Relaxed point defects in Ga8SbAs7 (R3m)

Each is one defect in a periodic cell, named by the atoms that it adds and removes. Nearby atoms may have rearranged, and its site needn't be the most stable one. Unless it was free, the lattice is the bulk crystal's, which may come from another functional.

One Sb vacancy (As49Ga56Sb6, charge -2, atomic moments summing to 0.6 μB), relaxed in r2SCAN:
111
Lattice="-2.0245 -10.5195 0 8.0979 -7.013 0 2.0245 1.1688 26.4728" pbc="T T T"
Ga 4.013 -14.091 0.07
Ga 1.976 -10.534 0.085
Ga 6.049 -10.548 0.095
Ga -0.055 -7.082 0.091
Ga 4.001 -7.013 0.098
Ga 1.945 -3.527 0.081
Ga 7.956 -7.117 0.278
Sb 4.282 -14.059 2.714
Sb 1.944 -10.575 2.73
Sb 6.172 -10.113 2.716
Ga 7.272 -7.442 2.695
Sb -0.047 -7.143 2.743
Sb 4.387 -7.039 2.707
Sb 1.977 -3.388 2.73
Ga 2.209 -8.135 3.626
Ga 4.108 -4.587 3.622
Ga 6.124 -15.737 3.717
Ga 4.174 -11.567 3.665
Ga -0.404 -11.371 3.654
Ga -0.081 -4.668 3.666
As 6.109 -8.15 5.893
As 6.089 -15.23 6.149
As 4.089 -11.641 6.12
As 2.08 -8.176 6.103
As 4.099 -4.659 6.097
As 0.017 -4.63 6.126
As 2.012 -1.146 6.113
Ga 6.099 -12.864 6.873
Ga 2.032 -12.841 6.86
Ga 0.03 -9.354 6.929
Ga 4.167 -9.275 6.895
Ga 8.023 -9.272 6.909
Ga 6.086 -5.942 6.912
Ga 2.045 -5.834 6.87
As 2.042 -12.835 9.355
As 6.089 -12.849 9.363
As 0.024 -9.335 9.399
As 4.069 -9.335 9.381
As 8.114 -9.338 9.387
As 2.046 -5.826 9.362
As 6.081 -5.826 9.388
Ga 4.051 -14.019 10.174
Ga 2.04 -10.516 10.182
Ga 6.081 -10.517 10.177
Ga 0.011 -7.003 10.176
Ga 4.056 -7.011 10.183
Ga 8.095 -7.01 10.18
Ga 2.036 -3.498 10.172
As 4.049 -14.016 12.652
As 2.031 -10.516 12.658
As 6.077 -10.52 12.653
As 0.003 -7.004 12.651
As 4.048 -7.007 12.655
As 8.1 -7.004 12.654
As 2.031 -3.5 12.65
Ga 6.062 -15.196 13.462
Ga 4.043 -11.694 13.47
Ga 8.094 -11.692 13.463
Ga 2.016 -8.188 13.463
Ga 6.066 -8.188 13.459
Ga 4.042 -4.68 13.463
Ga 2.017 -1.172 13.462
As 6.06 -15.198 15.929
As 4.036 -11.695 15.934
As 8.085 -11.695 15.928
As 2.011 -8.192 15.927
As 6.06 -8.187 15.925
As 4.036 -4.679 15.926
As 2.008 -1.173 15.926
Ga 6.05 -12.873 16.749
Ga -0.026 -9.367 16.743
Ga 4.028 -9.367 16.743
Ga 8.073 -9.368 16.74
Ga 2.003 -5.865 16.734
Ga 6.048 -5.859 16.742
Ga 4.021 -2.353 16.738
As 6.045 -12.874 19.206
As -0.027 -9.366 19.201
As 4.025 -9.365 19.201
As 8.071 -9.368 19.197
As 1.999 -5.864 19.19
As 6.042 -5.859 19.2
As 4.017 -2.35 19.193
Ga 8.065 -14.051 20.019
Ga 1.991 -10.543 20.018
Ga 6.038 -10.546 20.023
Ga 4.007 -7.04 20.03
Ga 8.057 -7.041 20.015
Ga 1.988 -3.54 20.009
Ga 6.026 -3.53 20.016
As 8.062 -14.048 22.468
As 1.992 -10.542 22.468
As 6.036 -10.544 22.476
As 3.998 -7.045 22.488
As 8.058 -7.037 22.459
As 1.988 -3.537 22.453
As 6.021 -3.529 22.463
Ga 4.002 -11.727 23.306
Ga 8.057 -11.719 23.295
Ga 1.957 -8.228 23.336
Ga 6.025 -8.212 23.299
Ga 3.994 -4.714 23.303
Ga 8.043 -4.703 23.268
Ga 1.98 -1.209 23.262
As 8.061 -11.712 25.745
As 6.043 -8.192 25.742
As 8.062 -4.712 25.693
As 1.978 -1.19 25.685
As 4.012 -11.714 25.757
As 1.918 -8.256 25.797
As 3.99 -4.699 25.754

One Ga vacancy (As49Ga55Sb7, charge -3), relaxed in r2SCAN:
111
Lattice="-2.0245 -10.5195 0 8.0979 -7.013 0 2.0245 1.1688 26.4728" pbc="T T T"
Sb 4.05 -14.024 2.658
Sb 2.029 -10.519 2.657
Sb 6.072 -10.517 2.655
Sb 0.002 -7.008 2.659
Sb 4.047 -7.009 2.657
Sb 8.099 -7.013 2.659
Sb 2.029 -3.503 2.658
Ga 6.069 -15.201 3.691
Ga -0.001 -11.692 3.692
Ga 4.046 -11.695 3.694
Ga 2.019 -8.188 3.692
Ga 6.065 -8.186 3.691
Ga -0.005 -4.675 3.69
Ga 4.044 -4.68 3.694
As 6.078 -15.189 6.144
As 4.054 -11.681 6.147
As 2.029 -8.177 6.145
As 6.078 -8.176 6.144
As 0.004 -4.67 6.144
As 4.054 -4.67 6.147
As 2.031 -1.163 6.144
Ga 2.022 -12.862 6.961
Ga 6.068 -12.861 6.963
Ga -0.005 -9.356 6.961
Ga 4.045 -9.354 6.964
Ga 8.095 -9.355 6.956
Ga 2.02 -5.85 6.961
Ga 6.07 -5.849 6.962
As 6.076 -12.851 9.417
As 2.028 -12.849 9.415
As 0.003 -9.347 9.414
As 4.053 -9.345 9.417
As 8.102 -9.344 9.412
As 2.028 -5.838 9.415
As 6.079 -5.838 9.416
Ga 4.042 -14.03 10.24
Ga 2.019 -10.522 10.24
Ga 6.07 -10.523 10.24
Ga -0.006 -7.019 10.236
Ga 4.045 -7.016 10.238
Ga 8.093 -7.018 10.242
Ga 2.02 -3.509 10.238
As 4.053 -14.024 12.686
As 2.027 -10.514 12.685
As 6.079 -10.513 12.685
As 0.001 -7.015 12.679
As 4.062 -7.008 12.681
As 8.103 -7.008 12.686
As 2.023 -3.497 12.682
Ga 6.068 -15.202 13.532
Ga 4.044 -11.693 13.517
Ga 8.093 -11.7 13.513
Ga 2.024 -8.182 13.511
Ga 6.075 -8.186 13.534
Ga 4.039 -4.68 13.513
Ga 2.018 -1.171 13.532
As 8.097 -11.692 15.942
As 2.035 -8.186 15.941
As 4.051 -4.669 15.944
As 6.074 -15.217 15.964
As 4.055 -11.684 15.953
As 6.102 -8.168 15.966
As 2.011 -1.156 15.963
Ga 6.072 -12.888 16.764
Ga 4.067 -9.342 16.769
Ga 2.018 -5.855 16.756
Ga 4.025 -2.338 16.766
Ga 8.095 -9.384 16.86
Ga 0.014 -9.348 16.854
Ga 6.048 -5.841 16.863
As 6.055 -12.89 19.202
As 4.098 -9.337 19.208
As 2.019 -5.847 19.192
As 4.032 -2.308 19.204
As -0.165 -9.46 19.264
As 8.106 -9.135 19.265
As 6.256 -5.944 19.27
Ga 6.186 -10.524 19.888
Ga 1.975 -10.439 19.891
Ga 0.006 -7.118 19.895
Ga 4.118 -6.948 19.893
Ga 6.017 -3.609 19.894
Ga 1.92 -3.485 19.889
As 8.104 -7.003 22.162
As 8.084 -14.037 22.395
As 2.015 -10.523 22.391
As 6.08 -10.502 22.389
As 4.069 -7.016 22.392
As 2.021 -3.488 22.391
As 6.085 -3.513 22.394
Ga 6.165 -8.134 23.148
Ga 4.046 -11.695 23.159
Ga 8.09 -11.701 23.163
Ga 2.021 -8.188 23.162
Ga 8.085 -4.788 23.157
Ga 4.035 -4.681 23.165
Ga 1.923 -1.123 23.15
As 4.054 -11.682 25.657
As 8.101 -11.682 25.662
As 2.025 -8.178 25.661
As 6.076 -8.178 25.653
As 4.054 -4.67 25.662
As 8.1 -4.666 25.66
As 2.031 -1.164 25.656
Ga 6.066 -12.865 26.462
Ga 4.047 -9.352 26.459
Ga 8.094 -9.348 26.459
Ga 6.074 -5.854 26.461
Ga 10.109 -5.853 26.463
Ga 2.019 -5.849 26.462
Ga 4.043 -2.339 26.461

One interstitial As atom (As50Ga56Sb7, charge +1), loosely relaxed in r2SCAN:
113
Lattice="-2.0245 -10.5195 0 8.0979 -7.013 0 2.0245 1.1688 26.4728" pbc="T T T"
Ga 6.172 -10.649 0.042
Ga 0.041 -7.102 0.047
Ga 7.984 -6.974 0.021
Ga 1.98 -3.42 0.013
Ga 1.933 -10.575 0.066
As 4.994 -7.978 0.981
Sb 4.041 -14.112 2.629
Sb 1.984 -10.641 2.697
Sb 6.078 -10.615 2.716
Sb -0.012 -7.089 2.691
Sb 8.02 -7.073 2.688
Sb 1.987 -3.602 2.65
Sb 3.955 -7.243 3.204
Ga 6.046 -15.269 3.729
Ga -0.072 -11.797 3.705
Ga 4.028 -11.794 3.724
Ga 4.031 -4.73 3.685
Ga -0.007 -4.774 3.761
Ga 1.808 -8.409 3.881
Ga 6.141 -8.347 3.957
As 4.061 -4.72 6.147
As 6.082 -15.235 6.169
As 4.066 -11.744 6.161
As 0.026 -4.728 6.19
As 2.025 -1.225 6.158
As 1.994 -8.265 6.282
As 6.146 -8.256 6.347
Ga 2.026 -12.909 6.964
Ga 6.084 -12.909 6.979
Ga -0.041 -9.436 7.029
Ga 4.058 -9.43 7.003
Ga 2.036 -5.9 6.986
Ga 6.082 -5.878 6.994
Ga 0.061 -2.424 7.059
As 2.043 -12.878 9.416
As 6.093 -12.879 9.425
As 4.062 -9.385 9.445
As 2.05 -5.869 9.433
As 6.086 -5.853 9.439
As -0.004 -9.384 9.46
As 8.141 -9.388 9.486
Ga 4.06 -14.044 10.225
Ga 2.027 -10.555 10.229
Ga 6.086 -10.555 10.231
Ga 0.01 -7.042 10.222
Ga 4.062 -7.047 10.223
Ga 8.092 -7.044 10.243
Ga 2.059 -3.546 10.247
As 4.075 -14.019 12.67
As 2.041 -10.524 12.674
As 6.095 -10.523 12.676
As 0.023 -7.011 12.671
As 4.069 -7.014 12.67
As 8.108 -7.012 12.685
As 2.059 -3.514 12.686
Ga 6.087 -15.196 13.468
Ga 4.062 -11.692 13.467
Ga 2.039 -8.193 13.462
Ga 6.079 -8.191 13.467
Ga 0.017 -4.682 13.464
Ga 4.077 -4.683 13.465
Ga 2.032 -1.177 13.463
As 6.097 -15.165 15.924
As 4.07 -11.664 15.916
As 8.125 -11.67 15.914
As 2.046 -8.163 15.915
As 6.088 -8.161 15.916
As 4.089 -4.65 15.908
As 2.038 -1.15 15.911
Ga 6.088 -12.831 16.714
Ga 0.012 -9.342 16.703
Ga 4.061 -9.338 16.712
Ga 8.101 -9.339 16.701
Ga 2.059 -5.825 16.681
Ga 6.093 -5.833 16.711
Ga 4.058 -2.318 16.695
As 2.079 -5.793 19.127
As 4.065 -2.286 19.143
As 6.104 -12.803 19.172
As 0.023 -9.312 19.156
As 4.072 -9.314 19.173
As 8.105 -9.31 19.153
As 6.1 -5.802 19.165
Ga 2.036 -10.486 19.95
Ga 0.055 -6.967 19.88
Ga 8.11 -6.987 19.943
Ga 2.029 -3.463 19.912
Ga 6.079 -3.461 19.916
Ga 6.086 -10.475 19.992
Ga 4.074 -6.986 19.955
As 8.2 -13.937 22.31
As 2.047 -10.462 22.409
As 4.071 -6.952 22.427
As 8.135 -6.93 22.403
As 2.027 -3.418 22.361
As 6.087 -3.426 22.362
As 6.11 -10.435 22.476
Ga 8.178 -4.551 22.99
Ga 4.029 -4.598 23.112
Ga 4.06 -11.634 23.199
Ga 8.137 -11.65 23.19
Ga 2.043 -8.146 23.218
Ga 2.042 -1.11 23.2
Ga 6.108 -8.068 23.255
As 8.278 -4.377 25.396
As 3.909 -4.543 25.567
As 4.046 -11.681 25.661
As 8.213 -11.728 25.652
As 2.009 -8.213 25.684
As 1.992 -1.103 25.662
As 6.076 -8.389 25.781
Ga 6.129 -5.195 26.043
Ga 6.12 -12.72 26.465

One interstitial As atom (As50Ga56Sb7, charge +3), loosely relaxed in r2SCAN:
113
Lattice="-2.0245 -10.5195 0 8.0979 -7.013 0 2.0245 1.1688 26.4728" pbc="T T T"
As 4.044 -11.686 1.469
Sb 4.04 -14.131 2.585
Sb 1.937 -10.4 2.618
Sb 6.201 -10.436 2.638
Sb 0.049 -7.069 2.614
Sb 4.112 -6.902 2.608
Sb 1.937 -3.471 2.615
Sb 8.099 -6.964 2.654
Ga 6.136 -15.161 3.776
Ga -0.028 -11.696 3.753
Ga 6.055 -8.089 3.772
Ga 2.142 -8.049 3.773
Ga 0.018 -4.785 3.763
Ga 3.932 -4.586 3.758
Ga 4.066 -11.602 4.007
As 6.088 -15.153 6.184
As 2.051 -8.139 6.181
As 6.089 -8.14 6.183
As 0.015 -4.647 6.177
As 4.06 -4.634 6.171
As 2.033 -1.124 6.17
As 4.064 -11.653 6.373
Ga 1.969 -12.856 7.031
Ga 6.136 -12.857 7.045
Ga 0.013 -9.318 6.985
Ga 4.061 -9.261 7.043
Ga 8.106 -9.324 6.983
Ga 2.034 -5.81 7
Ga 6.079 -5.806 6.99
As 0.012 -9.307 9.416
As 8.112 -9.31 9.416
As 2.04 -5.804 9.429
As 6.085 -5.802 9.421
As 2.028 -12.82 9.451
As 6.09 -12.818 9.463
As 4.062 -9.308 9.462
Ga 4.049 -14 10.232
Ga 2.018 -10.487 10.231
Ga 6.089 -10.483 10.235
Ga 0.014 -6.987 10.234
Ga 4.056 -6.972 10.235
Ga 8.103 -6.98 10.22
Ga 2.019 -3.48 10.233
As 4.056 -13.993 12.667
As 2.026 -10.487 12.666
As 6.083 -10.487 12.67
As 0.009 -6.984 12.669
As 4.055 -6.978 12.67
As 8.104 -6.981 12.66
As 2.03 -3.476 12.668
Ga 6.071 -15.174 13.456
Ga 4.045 -11.664 13.453
Ga 8.098 -11.669 13.459
Ga 2.024 -8.162 13.461
Ga 6.072 -8.158 13.456
Ga 4.048 -4.651 13.46
Ga 2.019 -1.147 13.458
As 6.074 -15.177 15.903
As 4.049 -11.667 15.899
As 8.101 -11.672 15.903
As 2.025 -8.162 15.906
As 6.077 -8.158 15.902
As 4.051 -4.654 15.904
As 2.025 -1.148 15.903
Ga 6.064 -12.848 16.673
Ga -0.009 -9.342 16.687
Ga 4.045 -9.34 16.676
Ga 8.09 -9.344 16.675
Ga 2.021 -5.835 16.684
Ga 6.065 -5.832 16.688
Ga 4.041 -2.327 16.68
As 6.065 -12.844 19.13
As -0.002 -9.341 19.144
As 4.051 -9.339 19.132
As 8.098 -9.349 19.13
As 2.028 -5.835 19.14
As 6.073 -5.834 19.145
As 4.046 -2.327 19.137
Ga 8.084 -14.018 19.887
Ga 2.021 -10.519 19.896
Ga 6.063 -10.519 19.899
Ga 4.043 -7.016 19.909
Ga 8.086 -7.026 19.891
Ga 2.014 -3.51 19.906
Ga 6.061 -3.502 19.907
As 8.086 -14.014 22.353
As 2.027 -10.51 22.364
As 6.068 -10.517 22.374
As 4.045 -7.006 22.381
As 8.093 -7.028 22.357
As 2.027 -3.502 22.379
As 6.069 -3.504 22.38
Ga 4.038 -11.693 23.137
Ga 8.086 -11.69 23.128
Ga 1.999 -8.179 23.106
Ga 6.058 -8.192 23.137
Ga 4.037 -4.681 23.149
Ga 8.091 -4.703 23.092
Ga 2.023 -1.169 23.12
As 4.042 -11.68 25.647
As 8.107 -11.672 25.633
As 6.065 -8.154 25.635
As 1.944 -8.129 25.576
As 8.099 -4.755 25.559
As 4.051 -4.666 25.623
As 2.099 -1.126 25.594
Ga 6.074 -12.982 26.308
Ga 3.937 -9.276 26.321
Ga 8.179 -9.289 26.33
Ga 2.029 -5.828 26.425
Ga 6.049 -5.831 26.42
Ga 4.05 -2.356 26.43
Ga 10.111 -5.842 26.451

One interstitial As atom (As50Ga56Sb7, charge -1), loosely relaxed in r2SCAN:
113
Lattice="-2.0245 -10.5195 0 8.0979 -7.013 0 2.0245 1.1688 26.4728" pbc="T T T"
Ga 4.107 -14.138 0.046
Ga 2.072 -10.584 0.009
Ga 6.107 -10.567 0.041
Ga -0.035 -7.136 0.044
Sb 7.347 -6.271 1.679
Sb 4.07 -13.926 2.746
Sb 1.992 -10.422 2.664
Sb 6.1 -10.408 2.698
Sb -0.062 -7.084 2.699
Sb 4.148 -6.929 2.671
Sb 1.944 -3.449 2.651
Ga 4.021 -11.57 3.746
Ga 2.07 -8.066 3.723
Ga -0.047 -4.716 3.705
Ga 4.011 -4.569 3.701
Ga 0.035 -11.657 3.765
Ga 6.061 -8.139 3.891
Ga 6.042 -15.059 4.005
As 8.152 -6.959 4.036
As 4.029 -11.635 6.213
As 1.984 -8.155 6.184
As 4.03 -4.651 6.167
As -0.018 -4.636 6.17
As 5.973 -8.206 6.344
As 2.09 -1.188 6.255
As 6.043 -15.057 6.429
Ga 2.049 -12.873 7.049
Ga -0.026 -9.346 7.006
Ga 8.084 -9.327 6.995
Ga 1.993 -5.825 6.965
Ga 6.025 -5.835 7.021
Ga 6.05 -12.733 7.1
Ga 3.949 -9.344 7.085
As 2.01 -5.817 9.43
As 2.04 -12.853 9.493
As 6.063 -12.785 9.529
As 0 -9.335 9.467
As 4 -9.335 9.519
As 8.093 -9.331 9.457
As 6.046 -5.819 9.477
Ga -0.013 -6.997 10.234
Ga 8.078 -6.999 10.231
Ga 2.011 -3.5 10.238
Ga 4.047 -14.019 10.282
Ga 1.99 -10.528 10.289
Ga 6.052 -10.469 10.29
Ga 4.013 -6.995 10.254
As 4.061 -14.02 12.722
As 2.015 -10.525 12.726
As 6.074 -10.49 12.728
As 0.009 -7.003 12.688
As 4.041 -6.999 12.703
As 8.093 -7.002 12.687
As 2.025 -3.499 12.69
Ga 6.082 -15.198 13.488
Ga 4.047 -11.689 13.498
Ga 8.094 -11.69 13.484
Ga 2.017 -8.19 13.489
Ga 6.064 -8.166 13.502
Ga 4.042 -4.674 13.488
Ga 2.001 -1.176 13.492
As 6.098 -15.198 15.934
As 4.06 -11.694 15.943
As 8.109 -11.701 15.932
As 2.037 -8.193 15.933
As 6.085 -8.178 15.945
As 4.061 -4.68 15.93
As 2.021 -1.177 15.936
Ga 6.078 -12.874 16.737
Ga 0.008 -9.371 16.737
Ga 4.057 -9.366 16.734
Ga 8.094 -9.376 16.734
Ga 2.032 -5.867 16.718
Ga 6.086 -5.849 16.723
Ga 4.043 -2.351 16.718
As 6.09 -12.876 19.183
As 0.022 -9.369 19.182
As 4.08 -9.373 19.179
As 8.114 -9.387 19.178
As 2.057 -5.881 19.153
As 6.107 -5.852 19.16
As 4.052 -2.352 19.154
Ga 2.039 -3.566 19.948
Ga 2.044 -10.55 19.965
Ga 6.086 -10.557 20
Ga 8.111 -7.055 19.96
Ga 0.02 -7.036 19.966
Ga 4.089 -7.036 19.951
Ga 6.06 -3.523 19.951
As 8.141 -14.054 22.402
As 2.059 -10.557 22.404
As 6.103 -10.562 22.449
As 8.127 -7.051 22.397
As 4.124 -7.033 22.384
As 2.056 -3.585 22.379
As 6.057 -3.517 22.383
Ga 2.102 -8.208 23.138
Ga 8.083 -4.685 23.104
Ga 2.05 -1.262 23.125
Ga 4.061 -11.732 23.248
Ga 8.125 -11.74 23.246
Ga 6.111 -8.231 23.24
Ga 4.068 -4.728 23.248
As 8.114 -4.727 25.507
As 2.082 -1.374 25.542
As 2.149 -8.238 25.553
As 4.092 -11.757 25.702
As 8.125 -11.744 25.706
As 6.13 -8.235 25.695
As 4.06 -4.777 25.708
Ga 2.191 0.946 26.099
Ga 6.137 -5.89 26.463
Ga 4.091 -2.438 26.465

One interstitial As atom (As50Ga56Sb7, charge -3), relaxed in r2SCAN:
113
Lattice="-2.0245 -10.5195 0 8.0979 -7.013 0 2.0245 1.1688 26.4728" pbc="T T T"
Ga 4.093 -14.014 0.026
Ga -1.997 -10.503 0.002
Ga 2.051 -10.496 0.02
Ga 6.081 -10.508 0.039
Ga 4.083 -6.995 0.011
Ga 2.05 -3.47 0.029
Ga 0.047 -6.99 0.052
Sb 4.087 -14.009 2.678
Sb 2.055 -10.491 2.675
Sb 6.088 -10.507 2.691
Sb 0.042 -6.985 2.698
Sb 4.09 -6.99 2.668
Sb 8.125 -6.989 2.661
Sb 2.053 -3.474 2.68
Ga 6.103 -15.184 3.701
Ga 0.021 -11.662 3.697
Ga 4.059 -11.681 3.71
Ga 2.064 -8.164 3.705
Ga 6.102 -8.17 3.699
Ga 0.023 -4.651 3.71
Ga 4.072 -4.66 3.694
As 6.106 -15.18 6.142
As 4.068 -11.672 6.146
As 2.068 -8.156 6.143
As 6.106 -8.165 6.141
As 0.03 -4.651 6.15
As 4.079 -4.657 6.139
As 2.049 -1.142 6.138
Ga 2.032 -12.849 6.944
Ga 6.089 -12.847 6.937
Ga 0.033 -9.333 6.938
Ga 4.074 -9.345 6.95
Ga 6.095 -5.84 6.945
Ga 8.121 -9.338 6.956
Ga 2.047 -5.83 6.954
As 2.039 -12.846 9.388
As 6.087 -12.838 9.379
As 0.04 -9.324 9.379
As 4.076 -9.343 9.395
As 8.124 -9.331 9.403
As 2.053 -5.827 9.402
As 6.103 -5.848 9.39
Ga 4.055 -14.035 10.177
Ga 2.039 -10.519 10.208
Ga 6.093 -10.515 10.218
Ga 0.003 -6.995 10.191
Ga 4.065 -7.021 10.215
Ga 8.143 -6.998 10.21
Ga 2.037 -3.5 10.223
As 4.043 -14.039 12.604
As 2.037 -10.518 12.641
As -0.011 -6.991 12.622
As 4.064 -7.035 12.647
As 8.139 -7 12.642
As 6.087 -10.506 12.651
As 2.044 -3.501 12.665
Ga 6.055 -15.187 13.447
Ga 4.055 -11.715 13.425
Ga 1.993 -8.181 13.428
Ga 8.099 -11.685 13.476
Ga 6.111 -8.17 13.483
Ga 4.05 -4.715 13.459
Ga 2.041 -1.172 13.508
As 4.03 -11.773 15.835
As 1.868 -8.155 15.834
As 5.995 -15.094 15.873
As 8.121 -11.635 15.917
As 6.227 -8.122 15.906
As 4.04 -4.795 15.885
As 2.132 -1.151 15.944
Ga 6.081 -12.783 16.723
Ga -0.148 -9.289 16.679
Ga 8.205 -9.29 16.739
Ga 1.98 -5.883 16.715
Ga 6.112 -5.833 16.742
Ga 4.106 -2.498 16.683
Ga 3.194 -9.818 17.038
As 5.059 -8.783 18.083
Ga 2.033 -10.499 19.036
As -0.116 -9.319 19.13
As 4.089 -2.43 19.134
As 6.09 -12.783 19.18
As 8.189 -9.391 19.215
As 2.044 -5.896 19.161
As 6.059 -5.781 19.217
Ga 4.044 -7.179 19.844
Ga 5.954 -10.421 19.883
Ga 8.087 -14.015 19.956
Ga 8.055 -7.035 19.956
Ga 2.097 -3.552 19.988
Ga 6.132 -3.47 19.995
As 3.643 -9.577 20.544
As 8.149 -14.012 22.436
As 6.172 -10.515 22.448
As 8.113 -7.002 22.437
As 4.077 -6.936 22.431
As 2.036 -10.512 22.492
As 2.093 -3.499 22.466
As 6.122 -3.434 22.467
Ga 8.156 -11.679 23.25
Ga 2.076 -8.196 23.243
Ga 6.066 -8.172 23.199
Ga 8.126 -4.659 23.189
Ga 2.046 -1.152 23.249
Ga 4.078 -11.612 23.262
Ga 4.111 -4.659 23.261
As 4.104 -11.661 25.73
As 8.158 -11.672 25.723
As 6.102 -8.152 25.686
As 2.062 -8.135 25.718
As 4.095 -4.625 25.729
As 8.137 -4.647 25.679
As 2.032 -1.157 25.724

One interstitial As atom (As50Ga56Sb7, charge +2, atomic moments summing to 0.6 μB), loosely relaxed in r2SCAN:
113
Lattice="-2.0245 -10.5195 0 8.0979 -7.013 0 2.0245 1.1688 26.4728" pbc="T T T"
As 3.687 -11.87 1.527
Sb 4.103 -14.214 2.575
Sb 1.872 -10.332 2.595
Sb 0.123 -6.979 2.634
Sb 4.154 -6.938 2.62
Sb 2.083 -3.423 2.601
Sb 6.271 -10.416 2.684
Sb 8.132 -6.895 2.657
Ga -0.023 -11.661 3.746
Ga 6.237 -15.086 3.794
Ga 6.141 -8.083 3.759
Ga 2.178 -8.038 3.794
Ga 0.147 -4.668 3.751
Ga 4.019 -4.623 3.754
Ga 4.278 -11.517 3.925
As 6.104 -15.144 6.198
As 2.061 -8.141 6.2
As 6.106 -8.135 6.176
As 0.045 -4.637 6.174
As 4.072 -4.643 6.171
As 2.033 -1.121 6.168
As 4.051 -11.661 6.284
Ga 1.979 -12.854 6.997
Ga 6.129 -12.828 7.006
Ga 0.019 -9.321 6.989
Ga 4.079 -9.286 7.011
Ga 8.114 -9.323 6.987
Ga 2.045 -5.813 7.006
Ga 6.09 -5.81 6.988
As 2.033 -12.823 9.428
As 6.096 -12.816 9.436
As 0.019 -9.313 9.423
As 4.069 -9.315 9.441
As 8.117 -9.315 9.422
As 2.046 -5.81 9.435
As 6.092 -5.803 9.423
Ga 4.056 -13.997 10.219
Ga 2.028 -10.494 10.223
Ga 6.089 -10.49 10.229
Ga 0.013 -6.989 10.228
Ga 4.063 -6.983 10.23
Ga 8.106 -6.987 10.22
Ga 2.028 -3.483 10.229
As 4.057 -13.995 12.659
As 2.03 -10.492 12.661
As 6.084 -10.494 12.665
As 0.007 -6.988 12.666
As 4.058 -6.985 12.667
As 8.104 -6.986 12.66
As 2.032 -3.479 12.665
Ga 6.068 -15.179 13.455
Ga 4.046 -11.667 13.454
Ga 8.099 -11.674 13.456
Ga 2.024 -8.166 13.458
Ga 6.073 -8.167 13.457
Ga 4.05 -4.655 13.456
Ga 2.021 -1.151 13.456
As 6.069 -15.177 15.9
As 4.043 -11.666 15.899
As 8.098 -11.674 15.899
As 2.022 -8.163 15.904
As 6.073 -8.162 15.901
As 4.048 -4.655 15.9
As 2.022 -1.149 15.9
Ga 6.057 -12.846 16.675
Ga -0.013 -9.341 16.685
Ga 4.039 -9.34 16.69
Ga 8.087 -9.346 16.678
Ga 2.017 -5.834 16.688
Ga 6.061 -5.835 16.689
Ga 4.036 -2.328 16.686
As 6.052 -12.84 19.126
As -0.013 -9.336 19.137
As 4.041 -9.339 19.143
As 8.092 -9.349 19.128
As 2.019 -5.83 19.141
As 6.064 -5.836 19.14
As 4.033 -2.327 19.138
Ga 8.07 -14.012 19.889
Ga 2.003 -10.518 19.907
Ga 6.058 -10.517 19.915
Ga 4.032 -7.012 19.92
Ga 8.081 -7.026 19.894
Ga 2.004 -3.506 19.927
Ga 6.05 -3.506 19.907
As 8.064 -14.004 22.345
As 1.997 -10.51 22.369
As 6.063 -10.511 22.379
As 4.033 -7.006 22.383
As 8.084 -7.031 22.351
As 2.015 -3.498 22.393
As 6.055 -3.51 22.369
Ga 4.022 -11.692 23.117
Ga 1.974 -8.172 23.1
Ga 8.076 -4.707 23.091
Ga 8.079 -11.687 23.161
Ga 6.05 -8.185 23.16
Ga 4.026 -4.683 23.164
Ga 2 -1.17 23.171
As 4.021 -11.685 25.6
As 8.086 -11.68 25.644
As 6.041 -8.166 25.64
As 1.903 -8.127 25.559
As 8.076 -4.778 25.551
As 4.034 -4.668 25.636
As 2.016 -1.172 25.646
Ga 6.069 -13.005 26.291
Ga 3.904 -9.259 26.298
Ga 2.006 -5.833 26.431
Ga 6.03 -5.849 26.426
Ga 4.031 -2.344 26.415
Ga 8.065 -9.351 26.469
Ga 10.089 -5.867 26.451
